Relaxed structures: amorphous Sb19Te47S34

A learned potential made each cell by melting and quenching, and DFT then relaxed it at 0 K.

A cell of the glass, with its volume free (S35Sb20Te48), relaxed in r2SCAN+rVV10:
103
Lattice="14.8236 0 0 0 14.8236 0 0 0 14.8236" pbc="T T T"
Te 6.401 11.725 0.145
Te 9.748 14.126 0.133
Te 13.332 5.827 0.177
Te 2.912 1.03 0.565
S 4.376 7.806 0.74
Sb 13.081 1.045 0.83
S 9.713 8.188 0.751
Sb 4.821 5.368 0.878
S 1.887 10.313 0.996
Te 5.598 1.79 1.289
Sb 1.977 7.852 1.304
S 4.613 12.8 1.389
Te 8.539 4.447 1.568
Te 13.447 8.138 1.803
S 2.689 4.774 1.95
S 14.5 2.677 2.113
Te 12.09 12.224 2.06
Te 11.238 4.006 2.237
Te 7.494 10.383 2.355
Sb 3.775 10.783 2.462
S 12.7 14.433 2.889
S 7.916 6.298 2.968
Sb 10.347 7.211 3.058
Te 1.532 1.514 3.162
Te 0.644 13.211 3.243
S 7.425 14.203 3.255
S 8.985 0.704 3.575
Te 13.873 10.808 3.72
Sb 14.673 6.154 3.998
Te 8.723 12.241 4.02
S 2.722 12.349 4.063
Te 2.082 7.889 4.227
Te 5.106 2.026 4.259
S 10.057 9.404 4.319
Te 4.406 4.66 4.736
Te 11.359 2.618 4.875
Sb 8.41 2.567 5.178
S 13.121 7.467 5.379
S 6.846 7.876 5.482
S 9.745 6.124 5.681
Te 5.378 9.743 5.814
S 2.305 0.037 6.249
Te 1.362 4.675 6.198
Te 14.712 2.194 6.311
Sb 9.148 8.437 6.42
Te 4.347 13.521 6.563
Te 7.713 11.76 6.735
Sb 11.986 5.747 6.778
S 1.55 10.981 6.836
Sb 14.372 12.547 6.81
Te 12.223 0.595 6.949
Te 6.041 4.879 6.966
S 12.651 10.719 7.13
S 8.225 1.14 7.18
Sb 0.434 8.857 7.626
Sb 5.271 2.283 7.778
Te 9.81 13.299 7.887
Te 3.228 7.722 8.068
S 9.681 4.083 8.286
Sb 1.81 0.969 8.519
S 11.431 7.377 8.523
S 3.092 3.068 8.647
Te 4.95 9.891 8.682
Te 0.291 5.809 8.882
Te 11.278 11.232 9.047
Te 13.497 3.246 9.213
S 14.706 13.151 9.202
S 12.059 1.086 9.284
Te 4.272 14.08 9.253
Sb 8.773 2.185 9.546
Sb 1.807 11.631 9.571
S 7.876 6.873 9.77
S 6.408 2.863 9.87
S 0.371 9.638 9.931
Sb 10.062 5.72 10.109
Te 7.695 11.495 10.158
Te 2.972 7.144 10.839
Te 13.456 6.917 11.01
Sb 6.701 5.436 11.421
Te 7.33 13.982 11.691
S 8.704 4.038 11.809
Te 12.726 3.946 11.865
Te 4.081 9.453 11.85
Te 10.185 8.751 12.001
S 1.484 2.529 12.068
Sb -0.001 0.529 12.227
Te 3.368 0.577 12.282
Te 7.58 9.715 12.277
Te 10.353 13.269 12.393
Te 2.045 11.287 12.525
Te 4.805 12.82 12.452
S 12.583 1.549 12.556
S 13.283 11.026 12.612
S 12.757 12.961 12.952
Te 0.415 6.829 13.172
Te 6.534 1.604 13.338
S 3.909 4.534 13.534
S 7.144 6.695 13.603
Sb 9.541 6.305 14.014
Te 9.194 1.869 14.148
Te 11.885 9.637 14.116
Sb 1.793 3.751 14.515
S 0.247 14.731 14.663

A cell of the glass, with its volume free (S33Sb18Te46), relaxed in r2SCAN+rVV10:
97
Lattice="14.5151 0 0 0 14.5151 0 0 0 14.5151" pbc="T T T"
S 9.044 2.973 0.041
Sb 9.216 6.301 0.043
Te 13.373 13.919 0.028
S 5.338 4.717 0.275
S 6.389 0.872 0.596
Te 0.933 5.113 0.695
S 4.376 12.032 0.796
Sb 3.399 14.334 0.991
S 11.411 14.21 1.363
Sb 11.643 3.729 1.538
Sb 7.196 2.839 1.774
Te 7.055 10.103 1.801
S 3.779 7.643 1.973
Sb 12.039 10.649 2.218
S 14.411 11.475 2.186
Sb 4.162 5.204 2.433
S 13.767 4.665 2.474
S 12.841 8.338 2.785
S 10.134 5.256 2.925
Te 9.251 8.83 2.912
Te 7.641 12.603 2.954
S 2.005 13.91 3.015
Te 13.386 0.68 3.059
Sb 0.661 8.899 3.345
Te 8.865 1.021 3.389
S 6.209 5.851 3.672
Sb 5.227 8.122 3.901
Te 4.746 2.036 3.999
S 3.414 10.661 3.992
Sb 14.057 12.601 4.422
Sb 3.902 13.129 4.355
Te 1.1 6.173 4.494
S 11.771 11.661 4.452
S 0.39 1.462 5.032
Te 11.068 1.663 4.964
Te 11.461 5.502 4.979
S 6.872 12.271 5.258
Te 8.54 8.608 5.575
S 0.229 9.975 5.583
Te 6.794 2.167 5.742
Te 3.16 7.273 5.992
Sb 2.583 10.403 6.298
S 2.596 13.07 6.42
S 9.623 4.971 6.47
Te 8.798 11.309 6.457
S 13.64 1.549 6.593
Te 11.701 8.225 6.797
Te 3.024 3.688 6.912
Te 13.831 4.784 7.344
Te 13.215 13.751 7.544
Te 9.999 2.047 7.577
Sb 5.135 14.074 7.695
Te 6.091 7.314 7.819
Te 5.458 3.449 7.94
Te 10.444 13.823 8.021
Te 14.011 7.342 8.239
S 5.095 11.653 8.291
Te 11.397 10.513 8.553
Sb 9.962 6.166 8.69
S 8.236 8.056 8.665
S 7.43 14.181 8.766
Te 0.605 10.688 9.132
S 8.207 4.502 9.272
Sb 7.276 11.799 9.364
Te 12.351 3.493 9.504
Te 1.356 0.484 9.714
Te 1.733 4.346 9.714
Te 2.836 9.126 9.878
Te 4.044 0.581 10.238
Te 5.187 6.821 10.413
Te 10.473 9.493 11.013
Te 0.604 12.69 11.019
S 11.939 7.587 11.298
Te 10.849 1.187 11.514
Te 3.734 3.756 11.552
Sb 8.962 3.973 11.565
Te 13.903 4.645 11.556
Te 6.511 9.064 11.556
S 6.96 2.546 11.749
Te 1.393 7.735 11.778
Te 6.27 13.03 11.993
Te 11.37 13.15 12.243
S 8.266 6.2 12.3
S 8.022 11.501 12.799
Sb 3.755 11.684 12.969
Te 13.511 2.019 13.235
Sb 8.115 0.981 13.291
Te 3.707 5.977 13.335
S 4.994 9.478 13.349
S 13.425 10.254 13.44
Sb 12.557 7.85 13.711
S 1.937 13.958 13.657
Te 1.166 9.538 13.929
S 11.388 5.193 14.018
S 10.254 8.582 14.288
Te 1.5 2.511 14.466
Te 9.542 12.539 14.471

A cell of the glass, with its volume free (S35Sb20Te48), relaxed in r2SCAN+rVV10:
103
Lattice="14.8713 0 0 0 14.8713 0 0 0 14.8713" pbc="T T T"
S 6.327 12.319 0.07
S 11.392 14.165 0.159
Sb 10.735 8.561 0.276
Te 14.496 9.659 0.294
Te 4.197 11.463 0.89
Te 4.704 5.645 0.979
Sb 7.596 10.234 0.969
S 6.735 0.483 1.193
Te 14.687 6.597 1.157
Te 3.159 8.009 1.21
S 14.702 0.769 1.27
Sb 13.362 13.509 1.489
S 8.626 7.695 1.6
Te 12.247 5.287 1.65
Te 8.868 4.109 1.754
Sb 10.106 0.307 2.014
Te 3.072 13.679 2.048
S 1.663 10.178 2.095
Te 6.536 2.565 2.361
S 11.482 11.029 2.573
S 8.76 13.178 2.658
S 1.083 3.592 2.93
Sb 13.811 2.116 3.14
Te 5.053 9.123 3.061
S 11.845 0.058 3.743
Sb 13.115 9.662 3.841
Te 5.804 6.539 3.909
S 11.552 7.7 3.953
S 0.153 12.324 4.145
Sb 10.227 12.185 4.358
Te 1.562 10.341 4.524
Te 5.14 0.483 4.562
S 2.143 7.104 4.598
Te 8.461 5.261 4.657
Te 10.853 3.723 4.8
S 8.635 10.299 4.772
Sb 14.857 5.876 4.89
Sb 1.921 2.532 4.96
Sb 6.683 11.73 4.989
S 14.868 0.994 5.08
Sb 3.634 5.42 5.556
S 12.424 10.468 6.117
Sb 13.624 12.669 6.143
Te 3.304 13.888 6.132
Te 10.228 1.378 6.307
Te 6.08 2.524 6.291
S 7.626 13.603 6.252
Sb 11.719 7.347 6.372
S 1.093 4.368 6.544
S 12.187 4.853 6.456
S 14.158 7.502 6.652
Te 5.412 10.04 6.921
S 4.439 6.441 7.602
S 0.567 12.275 7.743
Te 8.262 6.718 7.786
S 2.024 9.268 7.774
Te 2.52 1.036 7.897
S 13.855 2.327 7.897
Te 9.451 13.057 7.869
Te 8.899 2.679 8.363
Te 12.648 0.355 8.548
Te 5.153 1.464 8.648
Te 7.384 9.243 8.689
Sb 2.317 7.074 8.841
Sb 0.045 10.063 9.029
Te 4.641 12.309 9.18
Te 14.032 3.912 9.736
S 1.608 3.655 9.833
Te 11.757 7.771 9.859
Te 11.825 12.056 9.89
Te 8.202 14.327 10.032
Te 14.631 14.142 10.202
Te 10.838 3.442 10.391
Te 8.797 6.668 10.546
S 3.728 8.169 10.584
Te 10.259 10.014 10.734
S 0.241 7.764 10.904
S 1.268 11.138 10.889
Te 3.299 14.389 10.88
Te 6.073 6.064 11.239
Te 5.685 10.946 11.238
Te 6.221 3.343 11.395
Te 11.343 1.22 11.929
Te 8.043 12.438 11.948
Te 2.211 2.702 11.998
Sb 1.918 9.072 12.072
Te 14.282 1.201 12.206
Sb 12.704 7.054 12.464
S 3.756 13.333 13.032
S 12.721 9.374 13.268
Te 3.082 5.981 13.436
S 10.284 6.887 13.364
Sb 5.671 0.846 13.831
S 6.632 3.206 13.806
Te 0.801 4.499 13.859
Te 9.479 2.984 14.046
Te 14.616 12.367 14.047
S 6.377 8.902 14.063
S 9.565 10.571 14.387
Sb 2.06 14.601 14.434
S 3.582 1.849 14.59
Sb 7.352 6.726 14.59
Te 12.249 3.156 14.741

A cell of the glass, with its volume free (S33Sb18Te46), relaxed in r2SCAN+rVV10:
97
Lattice="14.5033 0 0 0 14.5033 0 0 0 14.5033" pbc="T T T"
Te 9.998 9.099 0.044
Sb 1.534 3.963 0.157
Sb 7.015 5.983 0.16
S 4.532 11.264 0.158
Te 12.599 5.28 0.276
Te 13.458 8.184 0.69
Sb 1.568 11.138 0.783
Te 12.056 0.604 0.922
Te 4.93 8.971 0.955
S 13.718 10.709 1.196
Te 10.377 11.641 1.197
S 8.384 0.597 1.452
S 2.516 2.174 1.616
Sb 8.944 3.293 1.619
S 9.05 5.994 1.598
S 1.352 13.47 1.656
S 1.847 5.562 2.092
S 5.563 6.293 2.144
S 10.109 14.416 2.327
Sb 4.901 3.124 2.489
Te 8.08 10.719 2.609
Te 12.167 4.549 2.895
Te 13.248 1.953 2.991
Te 11.754 7.975 2.969
S 5.178 0.744 3.268
S 1.423 8.993 3.476
S 7.469 3.479 3.655
Te 5.301 9.541 3.694
Sb 1.608 3.79 3.802
Te 7.676 6.755 3.834
Sb 7.41 1.015 4.224
Te 3.958 11.95 4.212
Te 11.929 10.373 4.291
Sb 2.97 7.423 4.548
S 3.92 3.875 4.665
Te 14.308 13.498 4.726
Te 2.396 0.184 4.872
Te 7.751 12.258 4.941
Te 0.507 6.078 5.44
Sb 1.682 10.563 5.427
Te 10 6.216 5.512
Te 10.653 1.975 5.566
Te 10.323 12.992 5.668
Te 6.241 7.001 6.443
S 3.04 8.842 6.595
Te 12.109 4.004 6.684
Te 12.927 9.457 6.696
Te 6.354 1.991 6.754
S 9.29 9.48 7.027
Te 13.237 14.125 7.162
Te 2.768 0.667 7.592
Te 14.419 2.512 7.622
Te 8.235 5.521 7.618
Te 8.934 1.883 7.777
Sb 7.104 10.271 7.912
Te 0.989 5.178 8
Sb 10.749 11.216 8.079
Te 5.127 13.813 8.173
Te 1.643 11.61 8.655
S 8.335 12.218 8.903
Te 0.888 8.943 9.184
S 12.095 6.635 9.307
Sb 9.835 7.715 9.591
Te 4.118 7.23 9.741
S 5.05 3.455 9.92
Te 4.069 11.871 10.014
S 7.227 9.129 10.138
Te 13.475 12.98 10.254
Te 10.957 14.276 10.257
Te 6.213 5.469 10.424
S 10.845 9.83 10.539
S 2.238 1.729 10.848
Te 7.593 0.854 10.985
Sb 2.721 4.184 10.981
S 8.343 3.174 11.105
Sb 14.28 2.029 11.185
S 11.515 3.436 11.337
Sb 8.545 10.947 11.269
S 0.099 4.414 11.56
Te 14.157 8.936 11.623
Sb 11.94 5.911 11.659
S 6.483 12.432 11.691
S 9.536 6.554 11.773
Te 3.969 8.864 11.956
Te 5.195 1.209 12.269
S 9.859 3.185 12.49
Te 10.224 13.141 12.733
S 1.25 12.196 12.978
Te 13.008 12.339 13.006
S 3.6 4.372 13.336
Te 1.707 7.948 13.3
S 7.974 9.592 13.366
S 14.441 1.305 13.671
Sb 1.993 14.463 14
Sb 6.649 12.465 14.161
S 5.541 0.167 14.42
S 7.099 3.525 14.49

A cell of the glass, with its volume free (S35Sb20Te48), relaxed in r2SCAN+rVV10:
103
Lattice="14.9167 0 0 0 14.9167 0 0 0 14.9167" pbc="T T T"
Sb 13.065 8.008 0.069
S 6.025 2.313 0.321
S 11.079 12.129 0.252
Te 4.45 14.108 0.396
Sb 6.842 6.596 0.493
Te 10.322 7.392 0.558
Te 7.415 13.235 0.837
Te 3.422 11.637 1.059
S 2.606 2.568 1.343
Te 6.923 10.616 1.829
Sb 4.936 3.641 2.136
S 0.488 14.705 2.119
S 7.607 4.73 2.205
Sb 12.491 11.439 2.203
Sb 1.109 8.22 2.398
Te 1.688 5.479 2.504
S 5.917 7.731 2.503
S 13.532 8.142 2.503
Te 13.133 1.984 2.872
Te 10.486 2.96 2.897
Te 9.219 0.539 3.036
Sb 2.623 0.775 2.99
S 10.356 10.502 3.028
S 5.466 1.767 3.691
S 12.335 13.377 3.657
S 0.803 11.663 3.784
Te 11.736 5.912 4.132
Sb 7.329 6.379 4.068
Sb 14.669 13.841 4.314
Te 14.432 3.986 4.427
Te 5.232 13.089 4.362
S 5.405 5.18 5.08
Te 10.996 9.535 5.126
S 3.522 7.92 5.243
Te 1.685 2.324 5.269
S 7.081 9.344 5.334
Sb 6.612 3.066 5.448
S 0.191 6.926 5.502
Te 7.839 12.571 5.558
Te 8.79 0.248 5.815
Te 10.09 4.405 5.805
Sb 4.659 10.03 5.859
Te 0.048 10.77 5.928
Te 3.22 13.876 6.078
Sb 12.97 7.216 6.685
Te 10.659 11.694 6.798
Sb 1.876 7.863 7.077
Te 13.994 3.31 7.268
S 12.746 13.891 7.314
S 5.161 2.566 7.385
Te 2.281 11.624 7.474
Sb 7.574 9.056 7.73
S 7.534 6.577 7.805
S 2.173 5.547 7.906
Te 9.972 6.044 8.086
S 5.223 9.594 8.242
S 0.786 0.164 8.331
S 12.933 5.278 8.256
Sb 11.305 0.568 8.689
Sb 6.624 1.114 8.732
Te 13.873 9.124 8.718
S 9.541 13.768 9.037
S 8.417 2.864 9.094
Te 4.224 5.788 9.064
Sb 14.166 13.308 9.264
S 4.44 13.571 9.318
Sb 10.847 9.69 9.445
Te 2.638 0.399 9.859
Te 2.713 9.842 10.638
S 12.154 11.437 10.578
S 12.685 14.787 10.648
S 8.827 10.781 10.686
S 5.464 1.74 10.807
Te 7.314 5.585 10.853
Te 9.537 1.826 11.052
Te 1.897 3.895 11.101
Te 14.599 2.323 11.284
Te 6.366 8.162 11.324
Sb 10.171 12.756 11.256
Te 0.645 6.367 11.372
Te 0.12 9.979 11.412
Te 5.264 12.776 11.411
Te 3.513 7.23 11.474
Te 11.294 7.687 11.546
Te 10.892 4.22 11.706
Te 1.419 13.498 12.133
Te 6.769 0.091 12.2
S 7.508 4.488 13.018
Sb 5.204 3.703 13.388
Te 9.668 9.063 13.353
S 7.74 12.718 13.473
Te 2.161 0.605 13.936
Te 14.379 1.98 14.008
Te 0.059 11.738 13.993
Te 12.649 13.566 14.041
S 3.952 10.4 14.05
Te 10.216 0.691 14.196
Te 6.42 9.565 14.247
Te 11.412 3.134 14.255
Sb 1.023 5.595 14.517
S 13.49 5.593 14.783
S 4.598 5.709 14.757
S 1.209 8.067 14.819
